Relaxed structures: Ta2Mo5

Films of Ta2Mo5 with (0001) faces were cut to different thicknesses. Each has the bulk's composition, and bare surfaces. Indices refer to the conventional cell of the ordered crystal (R-3m). On the cubic axes of the simpler crystal in which Mo and Ta aren't told apart, (0001) is of the type {111}. The in-plane lattice was held at the bulk's, and all atoms relaxed.

The (0001) surface of Ta2Mo5 (R-3m), 6.4 Å film, relaxed in r2SCAN:
7
Lattice="4.5032 0 0 -2.2516 3.8999 0 0 0 18.4347" pbc="T T F"
Mo 0 2.6 6.68
Mo 2.252 1.3 7.402
Ta 0 0 8.263
Mo 0 2.6 9.217
Ta 2.252 1.3 10.172
Mo 0 0 11.033
Mo 0 2.6 11.754

The (0001) surface of Ta2Mo5 (R-3m), 6.4 Å film, relaxed in PBEsol:
7
Lattice="4.4755 0 0 -2.2378 3.8759 0 0 0 18.4347" pbc="T T F"
Mo 0 2.584 6.699
Mo 2.238 1.292 7.413
Ta 0 0 8.261
Mo 0 2.584 9.217
Ta 2.238 1.292 10.174
Mo 0 0 11.022
Mo 0 2.584 11.735

The (0001) surface of Ta2Mo5 (R-3m), 12.8 Å film, relaxed in r2SCAN:
14
Lattice="4.5032 0 0 -2.2516 3.8999 0 0 0 24.8516" pbc="T T F"
Mo 0 2.6 6.692
Mo 2.252 1.3 7.372
Ta 0 0 8.216
Mo 0 2.6 9.186
Ta 2.252 1.3 10.097
Mo 0 0 11.106
Mo 0 2.6 11.923
Mo 2.252 1.3 12.928
Mo 0 0 13.746
Ta 0 2.6 14.754
Mo 2.252 1.3 15.665
Ta 0 0 16.636
Mo 0 2.6 17.48
Mo 2.252 1.3 18.16

The (0001) surface of Ta2Mo5 (R-3m), 12.8 Å film, relaxed in PBEsol:
14
Lattice="4.4755 0 0 -2.2378 3.8759 0 0 0 24.8516" pbc="T T F"
Mo 0 2.584 6.732
Mo 2.238 1.292 7.405
Ta 0 0 8.237
Mo 0 2.584 9.215
Ta 2.238 1.292 10.116
Mo 0 0 11.113
Mo 0 2.584 11.928
Mo 2.238 1.292 12.924
Mo 0 0 13.739
Ta 0 2.584 14.735
Mo 2.238 1.292 15.637
Ta 0 0 16.615
Mo 0 2.584 17.447
Mo 2.238 1.292 18.119

The (0001) surface of Ta2Mo5 (R-3m), 19.3 Å film, relaxed in r2SCAN:
21
Lattice="4.5032 0 0 -2.2516 3.8999 0 0 0 31.2685" pbc="T T F"
Mo 0 2.6 6.666
Mo 2.252 1.3 7.343
Ta 0 0 8.188
Mo 0 2.6 9.157
Ta 2.252 1.3 10.068
Mo 0 0 11.076
Mo 0 2.6 11.906
Mo 2.252 1.3 12.904
Mo 0 0 13.724
Ta 0 2.6 14.716
Mo 2.252 1.3 15.634
Ta 0 0 16.552
Mo 0 2.6 17.544
Mo 2.252 1.3 18.364
Mo 0 0 19.363
Mo 0 2.6 20.192
Ta 2.252 1.3 21.201
Mo 0 0 22.112
Ta 0 2.6 23.081
Mo 2.252 1.3 23.926
Mo 0 0 24.602

The (0001) surface of Ta2Mo5 (R-3m), 19.3 Å film, relaxed in PBEsol:
21
Lattice="4.4755 0 0 -2.2378 3.8759 0 0 0 31.2685" pbc="T T F"
Mo 0 2.584 6.735
Mo 2.238 1.292 7.403
Ta 0 0 8.237
Mo 0 2.584 9.213
Ta 2.238 1.292 10.115
Mo 0 0 11.11
Mo 0 2.584 11.938
Mo 2.238 1.292 12.922
Mo 0 0 13.745
Ta 0 2.584 14.719
Mo 2.238 1.292 15.634
Ta 0 0 16.549
Mo 0 2.584 17.524
Mo 2.238 1.292 18.346
Mo 0 0 19.33
Mo 0 2.584 20.159
Ta 2.238 1.292 21.154
Mo 0 0 22.056
Ta 0 2.584 23.032
Mo 2.238 1.292 23.865
Mo 0 0 24.533
